Relaxed point defects in Y3Ni19B10 (C2/m)

Each is one defect in a periodic cell, named by the atoms that it adds and removes. Nearby atoms may have rearranged, and its site needn't be the most stable one. Unless it was free, the lattice is the bulk crystal's, which may come from another functional.

One interstitial H atom (B20HNi38Y6), relaxed in r2SCAN with the lattice free:
65
Lattice="-0.0028 -8.6749 -0.0068 6.3882 -13.0058 5.7164 -0.2882 -17.3409 11.4739" pbc="T T T"
Y 1.616 -12.995 2.198
B 1.483 -10.238 2.437
B 1.496 -7.091 2.444
Ni -0.066 -8.654 2.844
Ni 2.76 -15.056 3.972
Ni 0.287 -10.893 3.983
Ni 2.751 -10.946 3.973
Ni 2.03 -8.663 3.993
Ni 0.303 -6.443 4.006
Ni 4.029 -13 4.136
Ni 1.474 -13 4.993
Ni 4.732 -19.519 5.249
Ni 4.735 -15.158 5.267
B 3.089 -18.239 5.547
B 3.099 -16.451 5.548
B -0.133 -14.027 5.71
B -0.136 -11.975 5.71
Y -0.128 -8.662 5.707
B 3.188 -13.895 5.848
B 3.187 -12.1 5.848
Ni 1.539 -15.17 6.125
Ni 1.526 -10.828 6.124
Ni 4.815 -17.334 6.419
Ni 2.237 -17.338 7.246
Ni 5.964 -23.882 7.411
Ni 4.235 -21.675 7.405
Ni 3.485 -19.404 7.427
Ni 5.96 -19.426 7.444
Ni 3.504 -15.28 7.434
H 5.843 -17.813 7.585
Y 1.45 -21.673 7.924
B 1.353 -18.913 8.159
B 1.363 -15.762 8.158
Ni -0.206 -17.343 8.566
B 4.768 -23.249 8.967
B 4.763 -20.103 8.978
Y 4.624 -17.319 9.272
Ni 2.612 -23.725 9.709
Ni 0.155 -19.557 9.702
Ni 2.612 -19.618 9.711
Ni 1.877 -17.334 9.728
Ni 0.16 -15.128 9.693
Ni 3.879 -21.674 9.887
Ni 1.308 -21.67 10.739
Ni 4.584 -28.18 11.009
Ni 4.584 -23.832 11.019
B 2.924 -26.906 11.295
B 2.923 -25.11 11.298
B -0.269 -22.776 11.36
B -0.27 -20.574 11.411
Y -0.275 -17.331 11.457
B 3.029 -22.57 11.586
B 3.033 -20.77 11.587
Ni 1.386 -23.842 11.868
Ni 1.391 -19.498 11.875
Ni 4.647 -26.008 12.155
Ni 2.093 -26.009 12.999
Ni 5.82 -32.582 13.148
Ni 4.094 -30.347 13.126
Ni 5.827 -28.11 13.145
Ni 3.365 -28.063 13.169
Ni 3.359 -23.953 13.172
B 4.627 -31.916 14.693
B 4.63 -28.774 14.686
Y 4.528 -26.004 14.959

One interstitial He atom (B20HeNi38Y6), relaxed in r2SCAN with the lattice free:
65
Lattice="0 8.6662 0 -6.4347 -12.9992 -5.688 -0.3053 17.3323 11.4336" pbc="T T T"
Y -4.63 0 -3.533
B -4.959 -5.91 -3.257
B -4.959 -2.756 -3.257
Ni -6.146 -6.515 -1.692
Ni -4.406 -4.333 -1.705
Ni -6.146 -2.151 -1.692
Ni -3.675 -2.053 -1.726
Ni -3.675 2.053 -1.726
Ni -2.376 0 -1.574
Ni -4.921 0 -0.694
Ni -1.68 2.171 -0.452
Ni -1.68 6.495 -0.452
B -3.361 3.427 -0.151
B -3.361 5.239 -0.151
Y -6.566 -4.333 0.002
B -6.578 -1 -0.015
Y -0.018 0 -0.017
B -6.578 1 -0.015
B -0.008 3.333 0
B -0.008 5.333 0
B -3.225 -0.906 0.136
B -3.225 0.906 0.136
Ni -4.905 -2.161 0.437
Ni -4.905 2.161 0.437
Ni -1.665 4.333 0.679
Ni -4.209 4.333 1.559
Ni -2.91 2.28 1.711
Ni -2.91 6.386 1.711
Ni -0.439 6.485 1.677
Ni -2.178 8.666 1.69
Ni -0.439 10.847 1.677
Y -4.983 8.666 2.224
B -5.116 2.758 2.465
B -5.116 5.908 2.465
He -0.077 4.333 2.83
Ni -0.075 8.666 2.837
B -1.627 7.089 3.242
B -1.627 10.244 3.242
Y -1.953 4.333 3.52
Ni -6.307 2.091 4.009
Ni -6.307 6.576 4.009
Ni -3.836 6.614 3.995
Ni -3.836 10.718 3.995
Ni -4.612 4.333 4.06
Ni -2.535 8.666 4.146
Ni -5.121 8.666 5.009
Ni -1.823 10.832 5.268
Ni -1.823 15.166 5.268
B -3.507 12.09 5.593
B -3.507 13.909 5.593
B -3.383 7.756 5.826
B -3.383 9.576 5.826
Ni -5.067 6.5 6.151
Ni -5.067 10.833 6.151
Ni -1.769 12.999 6.41
Ni -4.354 12.999 7.273
Ni -3.054 10.947 7.424
Ni -3.054 15.052 7.424
Ni -0.584 15.09 7.41
Ni -2.278 17.332 7.357
Ni -0.584 19.575 7.41
Ni -0.228 17.332 8.553
B -1.775 15.757 8.954
B -1.775 18.908 8.954
Y -1.908 12.999 9.194

One interstitial N atom (B20NNi38Y6), relaxed in r2SCAN with the lattice free:
65
Lattice="-0.0122 8.7264 -0.0693 -6.4171 -13.0343 -5.651 -0.2524 17.3609 11.3427" pbc="T T T"
Y -4.729 0.029 -3.486
B -4.935 -5.933 -3.253
B -4.903 -2.807 -3.242
Ni -4.428 -4.354 -1.78
Ni -6.124 -6.617 -1.703
Ni -6.114 -2.196 -1.664
Ni -3.679 -2.057 -1.71
Ni -3.668 2.09 -1.745
Ni -2.385 0.021 -1.567
Ni -4.957 -0.002 -0.716
Ni -1.707 6.607 -0.516
Ni -1.693 2.177 -0.43
B -3.446 5.28 -0.26
B -3.432 3.491 -0.245
Y -6.547 4.357 -0.053
B -3.251 -0.893 0.142
B -3.236 0.914 0.126
B -0.032 3.405 0.175
Ni -4.906 2.171 0.386
Ni -4.898 -2.158 0.463
Ni -1.846 4.435 0.576
Ni -4.234 4.378 1.51
N -0.365 3.849 1.563
Ni -0.446 6.468 1.636
Ni -2.203 8.729 1.61
Ni -2.958 2.283 1.707
Ni -2.927 6.448 1.675
Ni -0.468 10.726 1.756
Y -4.981 8.723 2.162
B -5.039 2.772 2.412
B -5.105 5.952 2.445
Ni -0.151 8.6 2.84
B -1.642 7.063 3.217
B -1.711 10.219 3.225
Y -1.654 4.291 3.436
Ni -6.243 2.13 3.917
Ni -3.779 10.737 3.913
Ni -4.504 4.299 3.971
Ni -6.266 6.626 4.002
Ni -3.799 6.595 3.958
Ni -2.541 8.641 4.122
Ni -5.107 8.69 4.972
Ni -1.816 10.839 5.24
Ni -1.824 15.204 5.183
B -3.464 13.927 5.447
B -3.458 12.129 5.457
Y -6.675 13.014 5.611
B -0.153 14.058 5.61
B -0.15 11.997 5.655
B -3.381 7.744 5.817
B -3.36 9.554 5.809
Ni -5.006 6.451 6.11
Ni -4.991 10.85 6.071
Ni -1.756 13.029 6.338
Ni -4.281 13.007 7.144
Ni -3.043 15.084 7.348
Ni -0.579 15.152 7.32
Ni -2.278 17.375 7.273
Ni -0.578 19.66 7.342
Ni -3.017 10.951 7.388
Ni -0.21 17.414 8.476
B -1.76 15.808 8.858
B -1.769 18.977 8.868
Y -1.859 13.015 9.16
B -0.26 22.94 11.174

One interstitial O atom (B20Ni38OY6), relaxed in r2SCAN with the lattice free:
65
Lattice="0 8.6801 0 -6.4118 -13.0201 -5.7402 -0.2869 17.3601 11.5184" pbc="T T T"
Y -4.731 0.002 -3.616
B -4.913 -5.9 -3.285
B -4.913 -2.776 -3.285
Ni -6.457 -4.338 -2.87
O -6.17 0.002 -2.122
Ni -6.137 -6.591 -1.757
Ni -6.137 -2.085 -1.757
Ni -4.376 -4.338 -1.705
Ni -3.638 -2.068 -1.743
Ni -3.638 2.072 -1.743
Ni -2.377 0.002 -1.551
Ni -4.887 0.002 -0.66
Ni -1.677 2.176 -0.433
Ni -1.677 6.508 -0.433
B -3.337 3.44 -0.145
B -3.337 5.244 -0.145
Y -0.025 0.002 0.006
B -3.224 -0.893 0.168
B -3.224 0.897 0.168
Ni -4.89 -2.194 0.438
Ni -4.89 2.198 0.438
Ni -1.628 4.342 0.687
Ni -4.198 4.342 1.569
Ni -2.904 2.282 1.725
Ni -2.904 6.402 1.725
Ni -0.436 6.498 1.687
Ni -2.167 8.682 1.741
Ni -0.436 10.866 1.687
Y -4.959 8.682 2.228
B -5.068 2.773 2.503
B -5.068 5.911 2.503
Ni -6.622 4.342 2.909
B -1.633 7.113 3.273
B -1.633 10.251 3.273
Y -1.862 4.342 3.478
Ni -6.268 2.104 4.048
Ni -6.268 6.58 4.048
Ni -3.801 6.627 4.021
Ni -3.801 10.737 4.021
Ni -4.567 4.342 4.103
Ni -2.534 8.682 4.192
Ni -5.087 8.682 5.036
Ni -1.811 10.858 5.321
Ni -1.811 15.187 5.321
B -3.461 12.117 5.624
B -3.461 13.927 5.624
Y -0.151 8.682 5.71
B -3.343 7.779 5.89
B -3.343 9.584 5.89
B -0.148 11.896 5.878
B -0.148 14.148 5.878
Ni -5.022 6.503 6.179
Ni -5.022 10.861 6.179
Ni -1.721 13.022 6.455
Ni -4.307 13.022 7.318
Ni -3.038 10.965 7.484
Ni -3.038 15.079 7.484
Ni -0.578 15.167 7.525
Ni -2.274 17.362 7.463
Ni -0.578 19.557 7.525
B -1.792 15.789 9.056
B -1.792 18.935 9.056
Y -1.875 13.022 9.272
B -0.289 20.679 11.512
B -0.289 22.726 11.512

One interstitial F atom (B20FNi38Y6), relaxed in r2SCAN with the lattice free:
65
Lattice="-6.4388 -4.3447 -5.7022 -6.4389 -13.0342 -5.7022 -0.3103 -0.0001 11.4676" pbc="T T T"
B -11.406 -15.811 -8.927
Ni -10.132 -15.097 -7.395
Ni -8.857 -13.032 -7.217
Ni -8.143 -10.85 -6.11
Y -6.494 -13.032 -5.659
B -6.463 -9.705 -5.669
B -6.463 -7.67 -5.669
B -9.685 -13.946 -5.509
B -9.685 -12.118 -5.509
Ni -11.367 -15.214 -5.214
Ni -8.113 -8.687 -4.994
Ni -6.896 -10.854 -3.978
Ni -6.896 -6.521 -3.978
Ni -8.657 -13.032 -3.947
Ni -9.374 -10.748 -3.944
Y -4.651 -8.687 -3.548
B -11.579 -15.805 -3.173
B -4.967 -5.908 -3.224
Ni -6.525 -13.032 -2.839
B -8.101 -11.465 -2.408
F -6.394 -8.688 -2.421
Y -8.474 -8.687 -2.19
Ni -3.693 -6.623 -1.693
Ni -4.426 -4.343 -1.661
Ni -10.312 -15.091 -1.649
Ni -6.173 -10.91 -1.635
Ni -6.173 -6.466 -1.635
Ni -9.025 -13.032 -1.504
Ni -4.926 -8.688 -0.591
Ni -8.287 -10.847 -0.389
Ni -1.704 -2.18 -0.407
B -3.379 -5.248 -0.106
B -3.379 -3.438 -0.106
Y -6.618 -13.032 0.035
B -6.6 -9.766 0.117
B -6.6 -7.609 0.117
B -9.828 -13.943 0.185
B -9.828 -12.121 0.185
Ni -11.528 -15.208 0.512
Ni -4.928 -6.506 0.488
Ni -8.203 -8.688 0.751
Ni -4.249 -4.343 1.602
Ni -8.738 -13.032 1.744
Ni -7.048 -10.809 1.797
Ni -9.512 -10.746 1.78
Ni -7.048 -6.566 1.797
Ni -2.935 -2.282 1.758
Y -5.016 -8.688 2.275
B -5.14 -5.915 2.53
Ni -6.69 -13.032 2.932
B -8.258 -11.457 3.34
B -1.662 -1.565 3.294
Y -8.371 -8.688 3.555
Ni -6.339 -10.79 4.075
Ni -6.339 -6.585 4.075
Ni -3.873 -6.629 4.053
Ni -4.659 -4.343 4.148
Ni -5.149 -8.688 5.069
Ni -1.848 -2.183 5.313
B -3.524 -5.255 5.656
B -3.524 -3.431 5.656
Ni -5.09 -6.512 6.214
Ni -4.364 -4.343 7.337
Ni -3.073 -2.284 7.482
B -1.819 -1.573 9.042
